Relaxed crystal structures

HgCdS2 (Pna21), relaxed in r2SCAN+rVV10:
{"group": "Pna2_1", "cell": {"a": 7.201, "b": 8.303, "c": 6.777}, "sites": [["Cd", "4a", 0.0838, 0.1246, 0], ["Hg", "4a", 0.0837, 0.6245, 0.0003], ["S", "4a", 0.0819, 0.1238, 0.3742], ["S", "4a", 0.0844, 0.6268, 0.3778]]}

Cd4OS3 (I-42m), relaxed in r2SCAN+rVV10:
{"group": "I-42m", "cell": {"a": 5.664, "c": 11.175}, "sites": [["O", "2a", 0, 0, 0], ["S", "2b", 0, 0, 0.5], ["S", "4d", 0, 0.5, 0.25], ["Cd", "8i", 0.2246, 0.2246, 0.1145]]}

Cd3InNS3 (Pmn21), relaxed in r2SCAN+rVV10:
{"group": "Pmn2_1", "cell": {"a": 8.038, "b": 6.862, "c": 6.506}, "sites": [["In", "2a", 0, 0.1288, 0], ["Cd", "2a", 0, 0.8335, 0.4408], ["Cd", "4b", 0.2179, 0.6865, 0.0029], ["N", "2a", 0, 0.844, 0.1072], ["S", "2a", 0, 0.1698, 0.6174], ["S", "4b", 0.2458, 0.3279, 0.1087]]}

Cd3InNS3 (Cm), relaxed in r2SCAN+rVV10:
{"group": "Cm", "cell": {"a": 7.937, "b": 8.035, "c": 6.849, "beta": 124.89}, "sites": [["Cd", "2a", 0, 0, 0], ["Cd", "4b", 0.058, 0.2831, 0.5565], ["In", "2a", 0.5613, 0, 0.005], ["N", "2a", 0.6656, 0, 0.7865], ["S", "2a", 0.1752, 0, 0.7758], ["S", "4b", 0.1683, 0.2537, 0.2734]]}

Cd6OS5 (P-4m2), relaxed in r2SCAN+rVV10:
{"group": "P-4m2", "cell": {"a": 4.098, "c": 16.555}, "sites": [["O", "1a", 0, 0, 0], ["Cd", "2g", 0, 0.5, 0.0537], ["S", "2f", 0.5, 0.5, 0.1422], ["Cd", "2g", 0, 0.5, 0.7688], ["S", "2e", 0, 0, 0.3208], ["Cd", "2g", 0, 0.5, 0.4104], ["S", "1c", 0.5, 0.5, 0.5]]}

Cd16O3S13 (P-4m2), relaxed in r2SCAN+rVV10:
{"group": "P-4m2", "cell": {"a": 4.093, "c": 43.829}, "sites": [["O", "1a", 0, 0, 0], ["Cd", "2g", 0, 0.5, 0.0196], ["O", "2f", 0.5, 0.5, 0.0387], ["Cd", "2g", 0, 0.5, 0.9403], ["S", "2e", 0, 0, 0.0933], ["Cd", "2g", 0, 0.5, 0.127], ["S", "2f", 0.5, 0.5, 0.1609], ["Cd", "2g", 0, 0.5, 0.8052], ["S", "2e", 0, 0, 0.2287], ["Cd", "2g", 0, 0.5, 0.2626], ["S", "2f", 0.5, 0.5, 0.2965], ["Cd", "2g", 0, 0.5, 0.6695], ["S", "2e", 0, 0, 0.3644], ["Cd", "2g", 0, 0.5, 0.3983], ["S", "2f", 0.5, 0.5, 0.4322], ["Cd", "2g", 0, 0.5, 0.5339], ["S", "1d", 0, 0, 0.5]]}

Cd9O2S7 (P-4m2), relaxed in r2SCAN+rVV10:
{"group": "P-4m2", "cell": {"a": 4.086, "c": 48.657}, "sites": [["Cd", "1a", 0, 0, 0], ["O", "2g", 0, 0.5, 0.0184], ["Cd", "2f", 0.5, 0.5, 0.0358], ["O", "2g", 0, 0.5, 0.9471], ["Cd", "2e", 0, 0, 0.0718], ["S", "2g", 0, 0.5, 0.1022], ["Cd", "2f", 0.5, 0.5, 0.1326], ["S", "2g", 0, 0.5, 0.8368], ["Cd", "2e", 0, 0, 0.1938], ["S", "2g", 0, 0.5, 0.2245], ["Cd", "2f", 0.5, 0.5, 0.2551], ["S", "2g", 0, 0.5, 0.7143], ["Cd", "2e", 0, 0, 0.3163], ["S", "2g", 0, 0.5, 0.3469], ["Cd", "2f", 0.5, 0.5, 0.3775], ["S", "2g", 0, 0.5, 0.5918], ["Cd", "2e", 0, 0, 0.4388], ["S", "2g", 0, 0.5, 0.4694], ["Cd", "1c", 0.5, 0.5, 0.5]]}

Cd5OS4 (P-4m2), relaxed in r2SCAN+rVV10:
{"group": "P-4m2", "cell": {"a": 4.091, "c": 81.787}, "sites": [["S", "1a", 0, 0, 0], ["Cd", "2g", 0, 0.5, 0.0179], ["O", "2f", 0.5, 0.5, 0.0292], ["Cd", "2g", 0, 0.5, 0.9606], ["O", "2e", 0, 0, 0.05], ["Cd", "2g", 0, 0.5, 0.0605], ["O", "2f", 0.5, 0.5, 0.0708], ["Cd", "2g", 0, 0.5, 0.918], ["S", "2e", 0, 0, 0.1], ["Cd", "2g", 0, 0.5, 0.1181], ["S", "2f", 0.5, 0.5, 0.1363], ["Cd", "2g", 0, 0.5, 0.8455], ["S", "2e", 0, 0, 0.1727], ["Cd", "2g", 0, 0.5, 0.1909], ["S", "2f", 0.5, 0.5, 0.209], ["Cd", "2g", 0, 0.5, 0.7728], ["S", "2e", 0, 0, 0.2454], ["Cd", "2g", 0, 0.5, 0.2636], ["S", "2f", 0.5, 0.5, 0.2818], ["Cd", "2g", 0, 0.5, 0.7], ["S", "2e", 0, 0, 0.3182], ["Cd", "2g", 0, 0.5, 0.3363], ["S", "2f", 0.5, 0.5, 0.3545], ["Cd", "2g", 0, 0.5, 0.6273], ["S", "2e", 0, 0, 0.3909], ["Cd", "2g", 0, 0.5, 0.4091], ["S", "2f", 0.5, 0.5, 0.4273], ["Cd", "2g", 0, 0.5, 0.5546], ["S", "2e", 0, 0, 0.4636], ["Cd", "2g", 0, 0.5, 0.4818], ["S", "1c", 0.5, 0.5, 0.5]]}

Cd28O5S23 (P-4m2), relaxed in r2SCAN+rVV10:
{"group": "P-4m2", "cell": {"a": 4.095, "c": 76.945}, "sites": [["O", "1a", 0, 0, 0], ["Cd", "2g", 0, 0.5, 0.0112], ["O", "2f", 0.5, 0.5, 0.022], ["Cd", "2g", 0, 0.5, 0.9661], ["S", "2e", 0, 0, 0.053], ["Cd", "2g", 0, 0.5, 0.0719], ["O", "2f", 0.5, 0.5, 0.0836], ["Cd", "2g", 0, 0.5, 0.9049], ["S", "2e", 0, 0, 0.1142], ["Cd", "2g", 0, 0.5, 0.1333], ["S", "2f", 0.5, 0.5, 0.1526], ["Cd", "2g", 0, 0.5, 0.8281], ["S", "2e", 0, 0, 0.1912], ["Cd", "2g", 0, 0.5, 0.2105], ["S", "2f", 0.5, 0.5, 0.2298], ["Cd", "2g", 0, 0.5, 0.7509], ["S", "2e", 0, 0, 0.2684], ["Cd", "2g", 0, 0.5, 0.2877], ["S", "2f", 0.5, 0.5, 0.307], ["Cd", "2g", 0, 0.5, 0.6737], ["S", "2e", 0, 0, 0.3456], ["Cd", "2g", 0, 0.5, 0.3649], ["S", "2f", 0.5, 0.5, 0.3842], ["Cd", "2g", 0, 0.5, 0.5965], ["S", "2e", 0, 0, 0.4228], ["Cd", "2g", 0, 0.5, 0.4421], ["S", "2f", 0.5, 0.5, 0.4614], ["Cd", "2g", 0, 0.5, 0.5193], ["S", "1d", 0, 0, 0.5]]}

Cd9O2S7 (P-4m2), relaxed in r2SCAN:
{"group": "P-4m2", "cell": {"a": 4.096, "c": 49.111}, "sites": [["Cd", "1a", 0, 0, 0], ["O", "2g", 0, 0.5, 0.0185], ["Cd", "2f", 0.5, 0.5, 0.0361], ["O", "2g", 0, 0.5, 0.9466], ["Cd", "2e", 0, 0, 0.0726], ["S", "2g", 0, 0.5, 0.1029], ["Cd", "2f", 0.5, 0.5, 0.1333], ["S", "2g", 0, 0.5, 0.8361], ["Cd", "2e", 0, 0, 0.1944], ["S", "2g", 0, 0.5, 0.225], ["Cd", "2f", 0.5, 0.5, 0.2556], ["S", "2g", 0, 0.5, 0.7139], ["Cd", "2e", 0, 0, 0.3167], ["S", "2g", 0, 0.5, 0.3472], ["Cd", "2f", 0.5, 0.5, 0.3778], ["S", "2g", 0, 0.5, 0.5917], ["Cd", "2e", 0, 0, 0.4389], ["S", "2g", 0, 0.5, 0.4694], ["Cd", "1c", 0.5, 0.5, 0.5]]}

Cd9O2S7 (P-4m2), relaxed in r2SCAN+rVV10:
{"group": "P-4m2", "cell": {"a": 4.082, "c": 97.518}, "sites": [["Cd", "1a", 0, 0, 0], ["O", "2g", 0, 0.5, 0.009], ["Cd", "2f", 0.5, 0.5, 0.018], ["O", "2g", 0, 0.5, 0.973], ["Cd", "2e", 0, 0, 0.036], ["O", "2g", 0, 0.5, 0.0452], ["Cd", "2f", 0.5, 0.5, 0.0538], ["O", "2g", 0, 0.5, 0.9376], ["Cd", "2e", 0, 0, 0.0719], ["S", "2g", 0, 0.5, 0.0871], ["Cd", "2f", 0.5, 0.5, 0.1023], ["S", "2g", 0, 0.5, 0.8824], ["Cd", "2e", 0, 0, 0.1329], ["S", "2g", 0, 0.5, 0.1482], ["Cd", "2f", 0.5, 0.5, 0.1634], ["S", "2g", 0, 0.5, 0.8213], ["Cd", "2e", 0, 0, 0.194], ["S", "2g", 0, 0.5, 0.2093], ["Cd", "2f", 0.5, 0.5, 0.2246], ["S", "2g", 0, 0.5, 0.7601], ["Cd", "2e", 0, 0, 0.2552], ["S", "2g", 0, 0.5, 0.2705], ["Cd", "2f", 0.5, 0.5, 0.2858], ["S", "2g", 0, 0.5, 0.6989], ["Cd", "2e", 0, 0, 0.3164], ["S", "2g", 0, 0.5, 0.3317], ["Cd", "2f", 0.5, 0.5, 0.347], ["S", "2g", 0, 0.5, 0.6377], ["Cd", "2e", 0, 0, 0.3776], ["S", "2g", 0, 0.5, 0.3929], ["Cd", "2f", 0.5, 0.5, 0.4082], ["S", "2g", 0, 0.5, 0.5765], ["Cd", "2e", 0, 0, 0.4388], ["S", "2g", 0, 0.5, 0.4541], ["Cd", "2f", 0.5, 0.5, 0.4694], ["S", "2g", 0, 0.5, 0.5153], ["Cd", "1d", 0, 0, 0.5]]}

Cd9O2S7 (P21), relaxed in r2SCAN+rVV10:
{"group": "P2_1", "cell": {"a": 10.594, "b": 6.506, "c": 12.065, "beta": 100.93}, "sites": [["Cd", "2a", 0.1075, 0.039, 0.1853], ["Cd", "2a", 0.4557, 0.9833, 0.09], ["Cd", "2a", 0.7878, 0.9855, 0.9465], ["Cd", "2a", 0.0915, 0.986, 0.852], ["Cd", "2a", 0.4384, 0.038, 0.742], ["Cd", "2a", 0.7877, 0.9831, 0.6509], ["Cd", "2a", 0.1115, 0.9816, 0.5117], ["Cd", "2a", 0.4644, 0.9853, 0.3957], ["Cd", "2a", 0.7568, 0.985, 0.2897], ["O", "2a", 0.1086, 0.376, 0.184], ["S", "2a", 0.4443, 0.3741, 0.0768], ["S", "2a", 0.7797, 0.3747, 0.9585], ["S", "2a", 0.1118, 0.3746, 0.8552], ["O", "2a", 0.4433, 0.3757, 0.7428], ["S", "2a", 0.7696, 0.3716, 0.6392], ["S", "2a", 0.1202, 0.3709, 0.5181], ["S", "2a", 0.4464, 0.3751, 0.4025], ["S", "2a", 0.7807, 0.3724, 0.2936]]}
